Relaxed structures from a DFT study of randomly placed Al atoms on Ti sites in TiAl (P4/mmm); 2.9 per 100 lattice sites, or 6% of the Ti sites

They can include metastable forms, forms that only their symmetry keeps from distorting, and reference structures, such as a clean host or a free molecule. Many lattices were held, and may come from another functional. Learned potentials proposed many of the starting structures, and made any amorphous part.

A periodic cell (108 Al and 96 Ti atoms), relaxed in PBEsol with the lattice free:
204
Lattice="0.0052 11.1657 -8.0862 -13.9663 -2.7978 -4.0429 -5.5841 8.3748 12.1334" pbc="T T T"
Ti -12.555 7.009 -10.113
Ti -9.791 9.763 -10.087
Ti -7.011 9.77 -10.07
Al -13.947 5.591 -8.091
Al -11.178 5.594 -8.09
Al -13.962 8.355 -8.099
Al -11.159 8.358 -8.098
Al -8.385 8.367 -8.061
Al -5.588 8.375 -8.07
Al -8.391 11.174 -8.063
Al -5.585 11.165 -8.069
Al -2.781 11.163 -8.081
Ti -12.568 1.354 -6.071
Ti -12.565 4.2 -6.059
Al -9.805 4.18 -6.065
Ti -7.082 4.197 -6.053
Ti -15.381 6.88 -6.062
Ti -9.747 6.887 -6.053
Ti -6.953 7.002 -6.052
Ti -4.156 6.959 -6.059
Ti -12.566 7.084 -6.062
Ti -15.277 9.746 -6.066
Ti -1.4 9.746 -6.069
Al -12.566 9.769 -6.063
Ti -9.86 9.755 -6.056
Ti -6.995 9.793 -6.063
Ti -4.194 9.769 -6.06
Ti -12.582 12.47 -6.083
Ti -4.158 12.544 -6.073
Ti -1.363 12.559 -6.035
Al -11.17 0.006 -4.056
Al -5.575 5.572 -4.054
Al -2.791 5.561 -4.07
Al -8.379 8.373 -4.052
Al -2.782 8.369 -4.066
Al -16.753 11.158 -4.056
Al -13.977 0.006 -4.049
Al -13.95 2.782 -4.021
Al -11.185 2.784 -4.03
Al -8.376 2.78 -4.038
Al -5.594 2.778 -4.039
Al -13.948 5.587 -4.031
Al -11.183 5.589 -4.031
Al -8.375 5.591 -4.022
Al -13.968 8.352 -4.028
Al -11.166 8.363 -4.025
Al -5.575 8.367 -4.041
Al -13.97 11.161 -4.028
Al -11.165 11.174 -4.017
Al -8.386 11.183 -4.048
Al -5.581 11.174 -4.05
Al -2.778 11.155 -4.029
Al -13.95 13.943 -4.048
Al -5.586 13.954 -4.01
Al -2.789 13.956 -4.036
Ti -12.569 -1.4 -2.096
Ti -9.768 1.4 -2.068
Ti -12.561 4.179 -2.052
Ti -7.016 4.186 -2.099
Ti -15.345 9.75 -2.051
Ti -15.395 1.409 -2.045
Ti -12.571 1.361 -1.977
Ti -6.959 1.394 -2.006
Ti -4.181 1.366 -1.965
Ti -4.224 4.149 -2.036
Ti -1.403 4.269 -1.999
Ti -15.376 6.95 -2.025
Ti -12.566 7.002 -2.005
Ti -9.764 6.964 -2.046
Ti -6.944 6.976 -1.994
Ti -4.078 6.974 -2.036
Al -1.362 6.974 -2.02
Ti -9.786 9.781 -2.03
Ti -6.99 9.768 -2.038
Ti -4.211 9.772 -2.025
Ti -12.581 12.529 -2.036
Ti -15.381 12.56 -2
Ti -6.961 12.561 -2.032
Ti -4.154 12.551 -2.009
Ti -9.778 12.651 -2.004
Ti -12.475 15.335 -2.035
Ti -7.067 15.347 -1.954
Ti -15.338 4.185 -1.947
Ti -9.767 4.184 -1.926
Ti -12.575 9.763 -1.949
Al -13.981 -0.005 -0.016
Al -11.161 -0.002 -0.014
Al -0.006 0.003 -0.006
Al -13.957 2.778 0.016
Al -11.168 2.774 0.018
Al -8.373 2.773 -0.024
Al -5.579 2.789 -0.016
Al -2.8 2.798 0.004
Al -16.761 5.585 0.011
Al -13.951 5.574 0.011
Al -11.168 5.584 0.011
Al -8.362 5.597 -0.028
Al -5.558 5.579 -0.036
Al -2.801 5.577 0.022
Al -16.752 8.372 0.004
Al -13.977 8.371 0.008
Al -11.159 8.366 -0.003
Al -8.371 8.367 -0.005
Al -5.569 8.368 -0.004
Al -2.789 8.374 0.019
Al -16.759 11.157 -0.003
Al -13.967 11.161 0.003
Al -11.171 11.182 -0.005
Al -8.374 11.172 -0.009
Al -5.586 11.158 0
Al -2.781 11.152 -0.012
Al -8.382 13.95 0.033
Al -16.757 13.96 -0.005
Al -13.947 13.958 -0.012
Al -11.177 13.953 0.026
Al -5.587 13.952 -0.006
Al -11.177 16.757 0.023
Ti -9.682 4.201 1.948
Ti -15.393 1.399 2.02
Ti -9.771 1.41 2.049
Ti -6.962 1.473 2.015
Ti -15.348 4.192 2.015
Al -6.977 4.188 2.016
Ti -4.284 4.18 2.043
Ti -6.946 6.901 1.985
Ti -15.371 6.988 2.037
Ti -12.591 6.97 1.999
Ti -9.78 6.997 2.05
Ti -4.143 6.991 2.004
Ti -18.142 9.754 2.008
Ti -12.543 9.764 2.016
Ti -9.772 9.772 1.955
Ti -6.995 9.752 2.042
Ti -4.204 9.782 2.037
Ti -6.959 12.549 2.023
Ti -15.368 12.559 1.953
Ti -12.609 12.565 2.047
Ti -9.783 12.558 2.029
Ti -4.175 12.566 2.019
Ti -15.333 15.332 2.025
Ti -6.994 15.349 2.008
Ti -12.541 15.363 2.008
Ti -4.195 15.352 2.008
Ti -12.529 4.165 2.054
Ti -15.352 9.784 2.053
Ti -18.147 12.569 2.062
Ti -9.777 15.351 2.098
Ti -6.959 18.154 2.051
Al -16.757 2.784 4.045
Al -11.161 2.785 4.013
Al -8.38 2.808 4.049
Al -16.754 5.585 4.048
Al -13.95 5.577 4.045
Al -11.159 5.585 4.018
Al -8.373 5.587 4.046
Al -2.803 5.578 4.044
Al -8.368 8.349 4.022
Al -11.172 8.359 4.029
Al -5.589 8.364 4.042
Al -19.536 11.157 4.036
Al -16.764 11.163 4.039
Al -13.957 11.161 4.041
Al -11.183 11.162 4.035
Al -8.377 11.16 4.026
Al -13.961 13.964 4.033
Al -5.575 13.957 4.039
Al -8.374 16.748 4.05
Al -5.57 16.749 4.042
Al -5.591 5.588 4.067
Al -16.761 8.381 4.052
Al -13.955 8.381 4.058
Al -5.596 11.163 4.051
Al -11.179 13.943 4.071
Al -8.377 13.935 4.057
Ti -4.234 4.191 6.049
Ti -6.956 15.355 6.012
Ti -18.146 4.179 6.061
Ti -15.339 4.189 6.064
Al -9.776 4.215 6.076
Ti -18.164 6.964 6.083
Ti -15.376 6.986 6.054
Ti -12.608 6.964 6.064
Ti -9.785 6.982 6.079
Ti -6.938 6.964 6.054
Ti -4.164 6.996 6.084
Al -9.77 9.74 6.068
Ti -15.335 9.845 6.076
Ti -12.476 9.751 6.065
Ti -7.06 9.773 6.068
Ti -4.206 9.774 6.06
Ti -9.798 12.46 6.062
Ti -6.97 12.584 6.072
Al -16.743 5.576 8.079
Al -13.959 5.582 8.082
Al -8.384 5.598 8.115
Al -5.595 5.586 8.087
Al -13.955 8.373 8.078
Al -11.182 8.355 8.11
Al -8.372 8.361 8.108
Al -5.599 8.378 8.086
Al -8.38 11.171 8.112
Al -5.596 11.177 8.09
Ti -9.784 6.97 10.089
Ti -6.998 9.786 10.088

A periodic cell (108 Al and 96 Ti atoms), relaxed in PBEsol with the lattice free:
204
Lattice="-0.0002 8.3737 -12.1239 -13.9674 -2.7943 -4.0437 -5.5841 11.1671 8.0841" pbc="T T T"
Al -13.963 5.583 -16.145
Ti -9.77 6.951 -14.152
Ti -12.554 6.984 -14.13
Al -13.963 5.585 -12.123
Al -11.165 5.564 -12.131
Al -8.371 5.574 -12.128
Al -13.978 8.384 -12.125
Al -11.177 8.366 -12.13
Al -8.377 8.364 -12.135
Al -5.58 8.368 -12.123
Al -2.804 8.377 -12.088
Ti -9.786 9.772 -10.183
Ti -12.564 4.188 -10.089
Ti -9.755 4.176 -10.119
Ti -4.175 6.899 -10.111
Ti -15.351 6.981 -10.107
Ti -12.574 6.958 -10.121
Ti -9.779 6.99 -10.094
Ti -6.979 6.985 -10.126
Ti -15.431 9.79 -10.098
Ti -12.555 9.751 -10.091
Ti -7.022 9.767 -10.095
Ti -4.217 9.766 -10.071
Ti -1.387 9.775 -10.129
Ti -9.786 12.544 -10.084
Ti -15.341 12.568 -10.104
Ti -12.593 12.575 -10.108
Ti -1.392 7.001 -10.03
Al -13.963 2.773 -8.086
Al -11.171 2.799 -8.081
Al -8.372 2.798 -8.085
Al -13.964 5.591 -8.085
Al -11.162 5.583 -8.08
Al -8.373 5.588 -8.087
Al -5.582 5.59 -8.061
Al -2.788 5.583 -8.053
Al -16.75 8.371 -8.059
Al -13.971 8.377 -8.079
Al -11.177 8.37 -8.109
Al -8.378 8.369 -8.107
Al -5.598 8.371 -8.075
Al -2.799 8.385 -8.076
Al -16.754 11.162 -8.071
Al -13.959 11.154 -8.1
Al -11.184 11.169 -8.097
Al -8.378 11.176 -8.091
Al -5.601 11.163 -8.095
Al -2.787 11.165 -8.112
Al -11.184 13.94 -8.07
Al -16.775 13.951 -8.109
Al -13.964 13.963 -8.101
Al -8.364 13.953 -8.065
Al -5.581 13.976 -8.103
Ti -12.557 1.388 -6.067
Ti -9.775 1.395 -6.086
Ti -15.369 4.179 -6.137
Ti -12.583 4.178 -6.054
Ti -9.774 4.208 -6.056
Ti -6.969 4.178 -6.086
Ti -1.4 4.172 -6.08
Ti -12.573 6.963 -6.074
Ti -4.184 6.977 -6.084
Ti -9.778 7.064 -6.065
Ti -15.355 9.838 -6.063
Ti -12.487 9.751 -6.072
Al -9.78 9.777 -6.06
Ti -7.075 9.76 -6.069
Ti -4.207 9.836 -6.067
Ti -18.084 12.534 -6.06
Al -15.368 12.556 -6.053
Ti -12.666 12.564 -6.068
Ti -6.889 12.589 -6.072
Al -4.181 12.552 -6.064
Ti -15.363 15.269 -6.055
Ti -9.782 15.33 -6.134
Ti -4.148 15.263 -6.051
Ti -18.175 15.36 -6.086
Ti -12.554 15.37 -6.05
Ti -6.991 1.382 -6.049
Ti -4.182 4.191 -5.993
Ti -15.367 6.967 -6.039
Ti -6.98 6.965 -6.05
Ti -1.379 6.983 -6.048
Ti -9.784 12.489 -6.05
Ti -6.989 15.453 -6.047
Al -13.967 2.783 -4.069
Al -13.966 5.585 -4.066
Al -5.594 8.38 -4.063
Al -2.799 8.389 -4.057
Al -11.181 13.945 -4.08
Al -8.36 13.953 -4.09
Al -11.162 16.749 -4.071
Al -13.967 -0.001 -4.044
Al -11.169 -0.006 -4.04
Al -8.383 -0.005 -4.037
Al -11.178 2.793 -4.037
Al -8.389 2.798 -4.043
Al -5.593 2.785 -4.04
Al -2.787 2.779 -4.028
Al -0.001 2.785 -4.03
Al -11.181 5.592 -4.043
Al -8.383 5.589 -4.047
Al -5.589 5.593 -4.041
Al -2.79 5.581 -4.042
Al -16.756 8.359 -4.038
Al -13.96 8.37 -4.05
Al -11.177 8.375 -4.021
Al -8.378 8.38 -4.021
Al -16.755 11.155 -4.015
Al -13.959 11.155 -4.028
Al -11.185 11.178 -4.027
Al -8.369 11.184 -4.029
Al -5.6 11.167 -4.041
Al -19.544 13.948 -4.049
Al -16.762 13.956 -4.017
Al -13.954 13.958 -4.013
Al -5.587 13.973 -4.016
Al -8.374 16.745 -4.038
Al -5.575 16.735 -4.01
Ti -4.211 9.781 -2.067
Ti -6.971 -1.38 -2.026
Ti -1.398 1.326 -2.009
Ti -12.568 1.382 -2.021
Ti -9.775 1.387 -1.999
Ti -6.988 1.407 -2.029
Ti -4.209 1.397 -2.012
Ti -15.376 1.468 -2.025
Al -15.36 4.186 -2.031
Ti -12.648 4.184 -2.027
Ti -9.797 4.198 -2.036
Ti -6.999 4.19 -2.017
Ti -4.208 4.184 -2.034
Ti -1.392 4.183 -2.001
Ti -15.376 6.902 -2.031
Ti -12.571 6.981 -2.005
Ti -9.767 7.005 -2.041
Ti -6.964 6.966 -2.015
Ti -4.177 6.993 -2.005
Ti -18.156 9.768 -2.036
Ti -15.352 9.756 -2.04
Ti -12.545 9.762 -2.03
Ti -9.777 9.792 -1.951
Ti -7.006 9.757 -2.013
Ti -18.152 12.562 -2.037
Ti -12.608 12.557 -2.029
Ti -9.772 12.63 -2.048
Ti -6.947 12.562 -2.042
Al -9.769 15.347 -2.022
Ti -12.476 15.363 -2.009
Ti -7.051 15.379 -2.023
Ti -15.374 12.549 -1.947
Ti -4.186 12.539 -1.946
Al -16.756 2.789 -0.007
Al -13.965 2.78 0.023
Al -11.19 2.798 -0.012
Al -8.385 2.806 -0.007
Al -5.598 2.784 0
Al -2.796 2.782 -0.001
Al -16.775 5.58 0.033
Al -13.97 5.588 0.018
Al -11.176 5.581 -0.008
Al -8.386 5.584 0.002
Al -5.584 5.589 0.003
Al -2.794 5.579 -0.034
Al -16.762 8.36 0.005
Al -13.973 8.366 -0.004
Al -11.169 8.375 0.004
Al -8.382 8.367 0.001
Al -5.571 8.374 0.003
Al -2.802 8.381 -0.025
Al -16.758 11.148 0.002
Al -13.96 11.153 0.004
Al -11.175 11.183 -0.005
Al -8.379 11.191 -0.011
Al -5.587 11.163 0
Al -11.17 13.953 0.015
Al -8.368 13.955 0.017
Al -5.592 13.961 -0.007
Ti -6.973 4.202 2.037
Ti -4.2 4.171 1.954
Ti -18.249 6.974 2.025
Ti -15.374 6.957 2.026
Ti -12.554 7.001 2.011
Ti -9.779 6.96 2.039
Ti -6.973 7.006 2.021
Ti -4.104 6.957 2.016
Ti -18.136 9.779 2.022
Ti -15.349 9.756 2.029
Ti -12.562 9.771 2.035
Ti -9.764 9.777 2.007
Ti -6.987 9.778 1.952
Ti -9.782 12.588 1.997
Ti -4.22 9.774 2.058
Ti -6.978 12.54 2.053
Al -16.762 8.357 4.041
Al -11.162 8.38 4.045
Al -8.376 8.372 4.017
Al -5.575 8.361 4.028
Al -8.387 11.169 4.027
Al -5.583 11.166 4.035
Al -13.964 8.362 4.051
Al -11.156 11.166 4.05
Ti -9.693 9.757 6.082
Al -6.983 9.781 6.067

A periodic cell (108 Al and 96 Ti atoms), relaxed in PBEsol with the lattice free:
204
Lattice="11.1694 8.3857 -4.0476 -5.5677 11.1573 8.0935 8.3725 -2.7857 12.1496" pbc="T T T"
Ti 9.799 6.972 -2.004
Ti 9.766 9.774 -2.048
Al 2.803 2.801 -0.008
Al 5.592 5.599 0.028
Al 8.378 5.572 -0.008
Al 5.587 8.376 0.005
Al 8.389 8.354 0.003
Al 11.165 8.369 0.002
Al 8.378 11.162 0.011
Al 8.371 13.958 0.004
Ti 12.557 9.798 1.943
Ti 1.385 1.402 2.036
Ti 4.166 1.393 2.021
Ti 1.408 4.19 2.006
Ti 4.226 4.204 2.021
Al 9.768 4.182 2.027
Ti 9.789 6.898 2.026
Ti 1.385 6.965 2.023
Ti 6.984 6.963 2.006
Ti 6.992 9.757 2.022
Ti 4.198 9.863 1.973
Ti 6.916 12.574 2.025
Ti 9.749 12.565 2.008
Ti 7 15.367 2.015
Ti 7.067 4.193 2.09
Ti 4.178 7.038 2.052
Ti 12.595 7.02 2.054
Ti 9.791 9.749 2.059
Al 2.79 0.005 4.04
Al -0.01 2.791 4.045
Al 2.804 2.81 4.042
Al 5.584 2.798 4.046
Al 5.593 5.602 4.05
Al 13.944 5.602 4.028
Al 2.797 8.391 4.035
Al 5.601 8.387 4.03
Al 11.175 8.365 4.031
Al 13.963 8.388 3.998
Al 11.165 11.17 4.026
Al 2.797 13.947 4.047
Al 8.371 13.964 4.04
Al 5.591 16.742 4.045
Al 8.381 2.781 4.073
Al 0.007 5.576 4.052
Al 2.801 5.593 4.055
Al 8.386 5.595 4.075
Al 11.18 5.6 4.077
Al 0.022 8.373 4.063
Al 8.384 8.365 4.061
Al 2.809 11.172 4.063
Al 5.591 11.164 4.055
Al 8.376 11.16 4.051
Al 5.593 13.95 4.083
Ti 7.004 4.186 6.042
Ti 1.394 12.647 6.039
Ti 7.001 12.569 6.041
Ti 4.119 15.319 5.99
Ti 7.016 18.165 6.044
Ti 4.177 1.393 6.101
Ti 6.978 1.399 6.079
Ti 1.398 4.169 6.093
Ti 4.209 4.214 6.065
Ti 9.763 4.173 6.146
Ti 12.518 4.212 6.054
Ti 9.784 6.947 6.059
Ti -1.392 6.973 6.078
Ti 1.391 6.956 6.082
Ti 6.99 6.972 6.09
Al 15.343 7.002 6.078
Ti 4.194 7.068 6.069
Ti 12.636 7.059 6.075
Ti -1.365 9.76 6.064
Ti 1.482 9.774 6.095
Al 4.205 9.774 6.09
Ti 6.935 9.759 6.094
Ti 9.845 9.775 6.06
Al 12.581 9.768 6.069
Ti 12.566 12.487 6.067
Ti -1.407 12.55 6.066
Ti 9.766 12.589 6.062
Al 1.41 15.367 6.058
Ti 6.967 15.376 6.103
Ti 9.769 15.368 6.067
Ti 4.213 12.483 6.158
Al 5.579 0.009 8.086
Al 8.368 0.007 8.114
Al 2.807 2.796 8.079
Al 5.581 2.795 8.112
Al 8.373 2.787 8.111
Al 11.183 2.802 8.116
Al 13.945 2.83 8.068
Al 0.002 5.569 8.103
Al 2.802 5.581 8.1
Al 5.589 5.59 8.093
Al 8.379 5.593 8.102
Al 11.185 5.605 8.089
Al 13.945 5.595 8.121
Al 16.756 5.579 8.12
Al -2.781 8.367 8.094
Al 0.019 8.369 8.091
Al 2.8 8.368 8.124
Al 5.6 8.376 8.125
Al 8.396 8.379 8.082
Al 11.173 8.376 8.106
Al 13.967 8.383 8.149
Al 16.748 8.391 8.116
Al -2.774 11.167 8.085
Al 0.022 11.176 8.078
Al 2.796 11.183 8.127
Al 5.614 11.173 8.136
Al 8.39 11.172 8.082
Al 11.167 11.174 8.106
Al 13.976 11.172 8.106
Al 0.023 13.959 8.119
Al 2.801 13.957 8.085
Al 5.592 13.953 8.061
Al 8.375 13.965 8.1
Al 11.169 13.957 8.089
Al 5.594 16.749 8.065
Al 8.374 16.755 8.097
Ti 6.896 -1.403 10.12
Ti 4.129 1.337 10.115
Ti 6.986 1.417 10.119
Ti 9.797 1.407 10.136
Ti 12.648 1.419 10.126
Ti 15.341 4.143 10.098
Ti 4.213 4.201 10.118
Ti 6.998 4.202 10.137
Ti 9.767 4.201 10.117
Ti 12.538 4.221 10.14
Ti 1.392 6.946 10.132
Ti 4.205 7 10.112
Ti 7.001 6.972 10.129
Ti 9.765 6.975 10.121
Ti 12.578 7.026 10.124
Ti -1.377 9.765 10.132
Ti 1.421 9.765 10.084
Ti 6.997 9.769 10.106
Ti 9.802 9.775 10.115
Ti 12.556 9.796 10.133
Ti 15.332 9.76 10.11
Ti 12.573 12.543 10.102
Ti 1.382 12.569 10.124
Ti 4.216 12.613 10.101
Ti 7.018 12.558 10.139
Ti 9.773 12.594 10.142
Ti 6.898 15.353 10.102
Ti 9.761 15.378 10.132
Ti 15.38 6.952 10.188
Ti 4.206 9.784 10.191
Al 8.363 0.008 12.136
Al 5.58 2.783 12.133
Al 8.375 2.791 12.147
Al 2.803 5.568 12.133
Al 5.589 5.584 12.147
Al 0.018 8.361 12.136
Al 2.797 8.369 12.143
Al 11.161 8.389 12.13
Al 13.974 8.385 12.13
Al 0.024 11.168 12.138
Al 2.799 11.174 12.141
Al 5.605 11.176 12.147
Al 11.171 11.185 12.127
Al 13.969 11.182 12.129
Al 8.371 13.988 12.144
Al 13.967 13.951 12.149
Al 11.178 16.747 12.125
Al 11.186 2.808 12.151
Al 8.387 5.594 12.156
Al 11.171 5.607 12.162
Al 5.602 8.376 12.152
Al 8.398 8.382 12.16
Al 8.391 11.166 12.155
Al 5.601 13.954 12.164
Al 11.183 13.97 12.151
Ti -1.364 9.761 14.085
Ti 9.771 12.608 14.095
Ti 6.984 1.402 14.193
Ti 4.212 4.199 14.168
Ti 6.986 4.187 14.172
Ti 1.411 6.95 14.155
Ti 4.202 6.979 14.172
Ti 6.985 6.976 14.183
Ti 9.782 6.977 14.197
Ti 1.397 9.762 14.194
Ti 4.193 9.774 14.157
Ti 6.994 9.762 14.169
Ti 9.847 9.81 14.186
Al 12.571 9.776 14.168
Ti 12.56 12.48 14.213
Ti 4.205 12.572 14.167
Ti 7 12.558 14.19
Ti 12.603 15.329 14.153
Ti 9.776 15.436 14.176
Al 11.181 13.976 16.149
Al 5.594 5.58 16.198
Al 2.794 8.366 16.2
Al 5.596 8.379 16.196
Al 8.402 8.386 16.205
Al 5.6 11.167 16.205
Al 8.385 11.172 16.163
Al 13.959 16.751 16.18
Ti 4.214 6.978 18.223
Ti 4.173 9.767 18.216
